Relaxed structures from a DFT study of the Ga vacancy at the Ga core of the 30° Shockley partial in GaAs (F-43m)

They can include metastable forms and reference structures, such as a clean host or a free molecule. Learned potentials proposed many of the starting structures, and made any amorphous part.

The defect in the dipole's cell (As288Ga287, charge -1), relaxed in r2SCAN:
575
Lattice="21.4436 -19.6645 0.9696 20.3312 19.6645 -0.8532 0 0 16.0337" pbc="T T T"
As 12.492 9.411 -0.358
Ga 28.729 10.214 -0.284
As 17.197 6.135 -0.18
Ga 26.468 6.932 -0.194
As 19.489 9.396 -0.165
As 26.429 9.385 -0.208
Ga 14.827 10.225 -0.235
Ga 21.806 10.208 -0.158
As 14.848 12.684 -0.214
Ga 24.113 13.477 -0.155
As 21.923 2.851 -0.058
Ga 17.265 3.684 -0.111
Ga 24.233 3.664 -0.078
As 24.159 6.119 -0.142
Ga 19.519 6.943 -0.146
As 21.803 12.663 -0.129
Ga 17.178 13.497 -0.139
As 24.134 15.932 -0.084
As 17.236 15.951 -0.058
Ga 19.567 16.778 -0.031
As 12.97 -0.455 0.142
As 19.738 -0.413 0.076
As 26.828 -0.389 0.093
Ga 15.217 0.415 0.058
Ga 22.047 0.398 0.068
Ga 29.205 0.427 0.145
Ga 12.988 -2.917 0.286
Ga 26.886 -2.841 0.267
As 29.297 -6.931 0.408
As 31.661 -3.558 0.431
Ga 10.73 -6.306 0.466
Ga 31.617 -6.027 0.502
As 10.757 -3.896 0.472
As 8.393 -7.013 0.593
Ga 6.097 -2.901 0.714
Ga 34.04 -2.688 0.802
As 6.135 -0.426 0.853
Ga 3.895 0.443 0.957
As 41.202 -0.423 1.092
As 33.926 -0.255 1.073
Ga 38.901 0.402 1.147
As 4.215 2.885 1.195
Ga 6.577 3.688 1.262
As 6.634 6.145 1.366
Ga 34.389 3.752 1.456
As 34.528 6.195 1.514
Ga 8.979 6.934 1.557
Ga 11.326 10.265 1.619
As 32.245 2.675 1.655
As 11.428 2.811 1.682
As 13.69 6.133 1.724
Ga 29.929 6.978 1.678
As 29.896 9.424 1.698
As 9.58 -0.62 1.76
Ga 13.745 3.677 1.801
As 27.632 6.131 1.799
Ga 16.018 6.95 1.808
As 15.999 9.406 1.783
As 22.963 9.388 1.842
Ga 18.325 10.217 1.836
Ga 25.274 10.199 1.804
As 25.263 12.652 1.83
As 25.396 2.849 1.928
As 18.438 2.858 1.917
Ga 20.753 3.67 1.93
Ga 27.698 3.67 1.853
As 20.684 6.123 1.867
Ga 22.999 6.934 1.859
As 18.336 12.672 1.864
Ga 20.656 13.488 1.886
Ga 23.02 16.774 1.948
Ga 25.561 0.393 2.039
As 20.705 15.944 1.963
As 16.283 -0.414 2.117
As 23.246 -0.417 2.069
Ga 11.765 0.397 2.075
Ga 18.584 0.409 2.078
As 18.723 -16.793 2.187
Ga 21.03 -15.961 2.162
As 21.102 -13.503 2.242
As 21.052 -3.682 2.196
Ga 16.412 -2.867 2.218
Ga 23.368 -2.869 2.202
As 30.494 -0.25 2.166
Ga 16.492 -12.668 2.296
Ga 23.42 -12.683 2.256
As 16.503 -10.216 2.327
As 23.449 -10.226 2.287
Ga 18.809 -9.402 2.285
Ga 25.773 -9.407 2.333
As 25.775 -6.95 2.311
As 18.792 -6.949 2.272
Ga 14.156 -6.158 2.348
Ga 21.104 -6.134 2.258
As 14.118 -3.703 2.305
As 28.087 -3.66 2.297
Ga 30.383 -2.681 2.333
Ga 28.102 -6.113 2.382
Ga 9.555 -3.01 2.403
As 30.448 -10.256 2.486
Ga 11.877 -9.443 2.461
As 11.862 -6.998 2.491
As 32.784 -6.927 2.536
Ga 7.235 -6.204 2.61
Ga 35.12 -6.121 2.74
As 7.25 -3.758 2.663
Ga 7.49 0.415 2.74
As 35.164 -3.664 2.802
Ga 37.508 -2.867 2.915
As 2.825 -0.425 2.966
Ga 0.537 0.418 3.019
Ga 35.316 0.432 2.991
As 37.646 -0.403 3.099
As 7.795 2.828 3.254
As 35.59 2.886 3.399
Ga 31.113 3.741 3.516
Ga 33.373 6.976 3.535
Ga 10.169 3.589 3.607
As 10.163 6.074 3.595
As 12.492 9.409 3.65
As 31.068 6.186 3.671
Ga 12.493 6.936 3.701
Ga 28.74 10.219 3.715
As 14.93 2.856 3.849
As 17.192 6.127 3.829
Ga 26.473 6.942 3.803
As 19.491 9.394 3.842
As 26.435 9.396 3.798
Ga 14.823 10.232 3.771
Ga 21.809 10.209 3.849
As 14.838 12.696 3.788
Ga 28.966 0.383 3.91
As 21.924 2.852 3.945
As 28.841 2.862 3.859
Ga 17.258 3.673 3.901
Ga 24.23 3.666 3.919
As 24.165 6.122 3.861
Ga 19.516 6.939 3.862
As 21.816 12.666 3.877
Ga 17.17 13.5 3.865
Ga 24.13 13.485 3.852
As 24.18 15.945 3.92
As 17.222 15.957 3.942
Ga 19.55 16.78 3.975
As 19.775 -0.417 4.072
As 26.67 -0.422 4.095
Ga 15.061 0.411 4.09
Ga 22.074 0.401 4.056
As 22.179 -16.784 4.159
Ga 17.558 -15.966 4.201
Ga 24.506 -15.953 4.175
As 17.58 -3.689 4.219
As 24.541 -3.69 4.232
Ga 19.883 -2.869 4.19
As 12.735 -0.434 4.197
As 17.632 -13.505 4.283
As 24.579 -13.499 4.263
Ga 19.94 -12.684 4.253
Ga 26.911 -12.685 4.329
As 19.963 -10.226 4.286
Ga 15.344 -9.417 4.343
Ga 22.279 -9.41 4.287
As 15.326 -6.966 4.337
As 22.267 -6.955 4.272
Ga 17.63 -6.143 4.278
Ga 24.589 -6.142 4.298
Ga 12.941 -2.884 4.298
Ga 26.865 -2.868 4.256
As 13.046 -10.248 4.431
As 26.947 -10.225 4.351
As 29.293 -6.937 4.415
As 31.63 -3.599 4.403
Ga 29.281 -9.406 4.462
Ga 10.671 -6.143 4.482
Ga 31.623 -6.071 4.509
As 10.638 -3.662 4.496
As 8.385 -6.996 4.6
Ga 6.168 -2.904 4.715
Ga 33.985 -2.86 4.815
As 6.412 -0.439 4.811
Ga 4.084 0.415 4.928
As 34.266 -0.401 5.115
As 41.106 -0.418 5.095
Ga 38.8 0.419 5.132
As 4.246 2.872 5.192
Ga 6.593 3.678 5.255
Ga 34.522 3.739 5.449
As 6.644 6.138 5.363
As 34.523 6.185 5.528
Ga 32.168 0.651 5.552
As 32.192 3.038 5.631
Ga 8.985 6.931 5.559
Ga 11.328 10.256 5.629
As 11.388 2.787 5.714
As 13.679 6.116 5.737
Ga 29.915 6.977 5.685
As 29.894 9.423 5.704
Ga 13.727 3.652 5.819
Ga 27.675 3.681 5.839
As 27.62 6.136 5.807
Ga 16.011 6.94 5.815
As 15.997 9.399 5.785
Ga 18.324 10.213 5.84
Ga 25.273 10.193 5.813
As 25.258 12.645 5.844
As 18.444 2.857 5.923
As 25.379 2.853 5.936
Ga 20.757 3.669 5.938
As 20.687 6.122 5.874
Ga 23.001 6.931 5.864
As 22.963 9.384 5.85
As 18.338 12.67 5.863
Ga 20.659 13.488 5.886
Ga 23.027 16.781 5.939
Ga 18.602 0.408 6.05
As 20.711 15.946 5.955
As 16.307 -0.42 6.065
As 23.202 -0.424 6.091
As 30.094 -0.42 6.055
Ga 25.496 0.4 6.067
As 18.7 -16.787 6.192
Ga 21.018 -15.959 6.17
As 21.093 -13.503 6.25
As 21.043 -3.687 6.211
Ga 16.413 -2.873 6.211
Ga 23.357 -2.875 6.213
Ga 16.494 -12.674 6.304
Ga 23.413 -12.68 6.265
As 16.498 -10.222 6.34
As 23.445 -10.224 6.295
Ga 18.806 -9.408 6.296
Ga 25.772 -9.41 6.344
As 18.785 -6.954 6.286
As 25.77 -6.953 6.32
Ga 14.16 -6.163 6.342
Ga 21.098 -6.141 6.27
As 14.12 -3.709 6.283
As 28.069 -3.673 6.308
Ga 11.629 0.386 6.272
Ga 11.875 -9.449 6.433
As 11.864 -7.005 6.432
Ga 28.1 -6.131 6.394
Ga 30.414 -2.855 6.367
As 30.449 -10.259 6.492
As 32.786 -6.936 6.552
Ga 7.229 -6.217 6.629
Ga 9.524 -3.009 6.621
As 7.226 -3.775 6.709
Ga 35.123 -6.134 6.759
As 35.157 -3.671 6.842
Ga 37.511 -2.878 6.926
As 2.851 -0.415 6.896
Ga 7.352 0.435 6.939
Ga 0.552 0.42 6.959
As 37.656 -0.414 7.143
Ga 35.354 0.45 7.242
As 9.518 -0.614 7.251
As 7.758 2.854 7.282
As 35.587 2.901 7.458
Ga 10.148 3.606 7.63
As 10.154 6.084 7.606
Ga 33.372 6.989 7.558
Ga 31.06 3.751 7.706
As 31.062 6.195 7.683
Ga 12.49 6.935 7.711
As 12.494 9.407 7.66
Ga 28.729 10.211 7.722
As 17.199 6.133 7.835
Ga 26.464 6.932 7.821
As 19.49 9.395 7.849
As 26.429 9.385 7.809
Ga 14.828 10.222 7.777
As 14.851 12.683 7.794
As 14.953 2.854 7.857
As 28.799 2.882 7.866
Ga 17.268 3.682 7.906
Ga 24.227 3.665 7.938
As 24.157 6.118 7.874
Ga 19.521 6.941 7.87
Ga 21.808 10.206 7.858
As 21.804 12.661 7.885
Ga 17.183 13.493 7.869
Ga 24.115 13.475 7.86
As 17.242 15.948 7.943
As 24.136 15.931 7.929
Ga 28.938 0.439 8.033
As 21.92 2.849 7.959
Ga 19.573 16.779 7.976
As 19.732 -0.416 8.093
As 26.66 -0.422 8.084
Ga 15.221 0.415 8.076
Ga 22.038 0.397 8.081
As 22.184 -16.785 8.153
Ga 17.57 -15.963 8.221
Ga 24.513 -15.957 8.17
As 17.563 -3.685 8.23
As 24.538 -3.69 8.239
Ga 19.87 -2.868 8.201
As 12.973 -0.455 8.16
As 17.63 -13.504 8.297
As 24.582 -13.502 8.261
Ga 19.941 -12.686 8.265
Ga 26.916 -12.696 8.331
As 19.963 -10.229 8.296
Ga 22.279 -9.412 8.297
As 15.311 -6.96 8.348
As 22.268 -6.957 8.281
Ga 17.618 -6.14 8.289
Ga 24.589 -6.144 8.309
Ga 12.989 -2.918 8.303
Ga 26.86 -2.871 8.278
As 13.026 -10.223 8.44
As 26.948 -10.233 8.359
Ga 15.335 -9.414 8.354
As 29.291 -6.943 8.428
Ga 29.281 -9.414 8.472
Ga 10.73 -6.308 8.482
Ga 31.624 -6.083 8.527
As 10.758 -3.897 8.49
As 31.643 -3.605 8.451
As 8.394 -7.016 8.606
Ga 6.098 -2.902 8.728
Ga 34.002 -2.805 8.858
As 6.135 -0.427 8.864
Ga 3.895 0.443 8.963
As 41.198 -0.42 9.083
Ga 38.899 0.413 9.13
As 34.136 -0.357 9.235
As 4.216 2.884 9.209
Ga 6.577 3.687 9.277
As 6.634 6.144 9.383
Ga 34.482 3.746 9.51
As 34.523 6.188 9.544
Ga 8.98 6.931 9.575
Ga 11.329 10.252 9.64
As 11.428 2.81 9.7
As 32.185 2.994 9.7
As 13.691 6.132 9.742
Ga 29.909 6.996 9.703
As 29.891 9.436 9.712
As 9.579 -0.62 9.777
Ga 13.746 3.676 9.818
As 27.623 6.132 9.822
Ga 16.02 6.948 9.822
As 16.001 9.403 9.795
Ga 18.327 10.215 9.85
Ga 25.274 10.198 9.823
As 25.262 12.651 9.847
As 18.441 2.858 9.937
Ga 27.685 3.675 9.904
As 20.685 6.122 9.885
Ga 23 6.932 9.88
As 22.964 9.387 9.86
As 18.338 12.67 9.877
Ga 20.658 13.488 9.899
As 30.036 -0.411 10.047
As 25.386 2.852 9.953
Ga 20.756 3.669 9.953
As 20.706 15.944 9.973
Ga 23.022 16.774 9.961
As 16.287 -0.413 10.137
As 23.218 -0.423 10.096
Ga 11.765 0.397 10.092
Ga 18.59 0.409 10.101
Ga 25.516 0.399 10.085
As 18.721 -16.79 10.2
Ga 21.033 -15.961 10.174
As 21.045 -3.686 10.215
Ga 16.413 -2.867 10.236
Ga 23.36 -2.874 10.226
As 21.1 -13.504 10.258
Ga 16.495 -12.673 10.319
Ga 23.419 -12.686 10.272
As 16.499 -10.221 10.345
As 23.446 -10.229 10.304
Ga 18.807 -9.407 10.303
As 18.788 -6.953 10.29
As 25.765 -6.959 10.329
Ga 21.1 -6.139 10.277
As 14.119 -3.703 10.322
As 28.051 -3.683 10.323
Ga 25.771 -9.415 10.351
Ga 14.156 -6.159 10.366
Ga 28.093 -6.138 10.407
Ga 9.554 -3.01 10.42
Ga 30.373 -2.829 10.376
Ga 32.172 0.655 10.426
As 30.448 -10.259 10.505
Ga 11.878 -9.446 10.48
As 11.862 -7 10.508
As 32.793 -6.939 10.564
Ga 7.234 -6.205 10.626
As 7.249 -3.759 10.679
Ga 35.135 -6.147 10.761
As 35.189 -3.692 10.837
Ga 7.486 0.414 10.756
Ga 37.543 -2.889 10.93
As 2.828 -0.425 10.972
Ga 0.542 0.421 11.02
As 37.784 -0.435 11.124
Ga 35.5 0.37 11.205
As 7.793 2.827 11.271
As 35.615 2.855 11.456
Ga 10.168 3.588 11.624
As 10.162 6.072 11.613
Ga 33.383 6.981 11.58
Ga 31.099 3.838 11.737
As 31.054 6.256 11.703
Ga 12.492 6.933 11.72
As 12.494 9.406 11.672
Ga 28.738 10.222 11.739
As 17.192 6.128 11.846
Ga 26.474 6.94 11.836
As 26.434 9.394 11.819
Ga 14.827 10.222 11.787
As 14.847 12.68 11.809
As 14.931 2.856 11.867
As 28.853 2.858 11.892
Ga 17.259 3.674 11.919
As 24.166 6.12 11.885
Ga 19.516 6.94 11.88
As 19.49 9.396 11.859
Ga 21.809 10.21 11.867
As 21.814 12.668 11.894
Ga 17.177 13.489 11.884
Ga 24.128 13.487 11.869
As 24.176 15.947 11.937
As 21.93 2.852 11.97
Ga 24.237 3.664 11.957
As 17.236 15.942 11.965
Ga 19.56 16.775 11.992
As 19.783 -0.415 12.101
As 26.65 -0.422 12.124
Ga 15.062 0.412 12.108
Ga 22.084 0.402 12.1
Ga 28.941 0.379 12.096
As 22.179 -16.783 12.171
Ga 17.573 -15.967 12.228
Ga 24.506 -15.953 12.189
As 17.581 -3.688 12.237
Ga 19.885 -2.867 12.212
As 12.735 -0.434 12.214
As 17.636 -13.506 12.305
As 24.58 -13.498 12.279
Ga 19.944 -12.685 12.272
Ga 26.912 -12.683 12.346
As 19.963 -10.227 12.304
Ga 22.279 -9.41 12.305
As 22.266 -6.955 12.29
Ga 17.632 -6.141 12.296
Ga 24.587 -6.143 12.32
As 24.538 -3.69 12.252
Ga 12.941 -2.883 12.315
Ga 26.861 -2.868 12.302
As 26.949 -10.223 12.369
Ga 15.348 -9.413 12.364
As 15.328 -6.963 12.354
As 29.299 -6.932 12.436
As 31.661 -3.581 12.44
As 13.051 -10.244 12.451
Ga 29.283 -9.403 12.482
Ga 10.671 -6.141 12.499
Ga 31.631 -6.06 12.529
As 10.637 -3.66 12.512
As 8.383 -6.993 12.617
Ga 6.165 -2.904 12.732
As 6.406 -0.439 12.827
Ga 34.05 -2.836 12.851
Ga 4.076 0.416 12.944
Ga 32.285 0.646 12.922
As 41.162 -0.425 13.114
As 34.426 -0.433 13.247
Ga 38.879 0.418 13.176
As 4.242 2.873 13.209
Ga 6.591 3.678 13.272
As 6.644 6.139 13.38
Ga 34.521 3.727 13.508
As 34.537 6.18 13.558
Ga 8.984 6.933 13.576
Ga 11.325 10.267 13.646
As 11.386 2.787 13.731
As 32.234 2.979 13.688
Ga 29.913 6.995 13.741
As 29.892 9.437 13.731
Ga 13.725 3.653 13.836
As 13.678 6.115 13.755
As 27.628 6.127 13.833
Ga 16.011 6.941 13.833
As 15.996 9.399 13.806
Ga 25.272 10.195 13.832
As 18.444 2.859 13.942
Ga 27.709 3.664 13.9
As 20.686 6.124 13.892
Ga 23 6.932 13.885
As 22.962 9.386 13.868
Ga 18.324 10.213 13.86
As 25.256 12.647 13.862
As 18.337 12.669 13.888
Ga 20.658 13.489 13.906
As 25.402 2.85 13.967
Ga 20.757 3.671 13.958
As 20.709 15.945 13.979
Ga 23.025 16.781 13.96
As 16.307 -0.418 14.083
As 23.243 -0.416 14.131
As 30.285 -0.335 14.061
Ga 18.601 0.409 14.071
Ga 25.557 0.398 14.144
As 18.714 -16.784 14.218
Ga 21.024 -15.956 14.187
As 21.049 -3.682 14.23
Ga 16.414 -2.871 14.229
Ga 23.364 -2.868 14.24
As 21.1 -13.499 14.268
Ga 16.499 -12.67 14.328
Ga 23.417 -12.675 14.282
As 23.45 -10.219 14.313
Ga 18.811 -9.403 14.315
As 18.79 -6.949 14.304
As 25.779 -6.944 14.337
Ga 21.103 -6.135 14.29
As 14.121 -3.707 14.3
As 28.093 -3.65 14.329
Ga 11.627 0.386 14.288
As 16.504 -10.217 14.359
Ga 25.776 -9.402 14.362
As 11.864 -7 14.447
Ga 14.161 -6.16 14.359
Ga 28.108 -6.109 14.412
Ga 30.431 -2.775 14.386
As 30.449 -10.257 14.511
Ga 11.876 -9.442 14.452
As 32.785 -6.925 14.575
Ga 7.228 -6.216 14.648
Ga 9.522 -3.008 14.637
As 7.224 -3.774 14.726
Ga 35.129 -6.142 14.777
As 35.178 -3.696 14.869
Ga 37.524 -2.881 14.946
As 2.858 -0.416 14.923
Ga 0.562 0.42 14.997
Ga 7.347 0.435 14.957
As 37.752 -0.428 15.165
As 9.515 -0.614 15.267
As 7.756 2.854 15.299
Ga 35.455 0.379 15.358
As 35.61 2.872 15.494
Ga 10.146 3.607 15.646
As 10.153 6.085 15.623
Ga 33.372 7.004 15.576
As 31.083 6.172 15.699
Ga 12.488 6.939 15.727
Ga 31.17 3.713 15.813
As 14.951 2.854 15.873
As 28.873 2.871 15.898
As 22.185 -16.784 16.175
Ga 17.56 -15.962 16.246
Ga 24.513 -15.956 16.19
As 17.566 -3.681 16.247
Ga 19.873 -2.864 16.218
As 17.641 -13.501 16.315
As 24.583 -13.5 16.279
Ga 19.946 -12.68 16.283
Ga 26.917 -12.692 16.348
As 19.97 -10.222 16.313
Ga 22.285 -9.403 16.314
As 22.278 -6.948 16.298
Ga 17.621 -6.135 16.305
Ga 24.6 -6.129 16.326
As 24.561 -3.674 16.255
As 26.95 -10.228 16.375
Ga 15.338 -9.407 16.371
As 15.315 -6.954 16.365
As 13.03 -10.21 16.454
Ga 29.282 -9.402 16.487
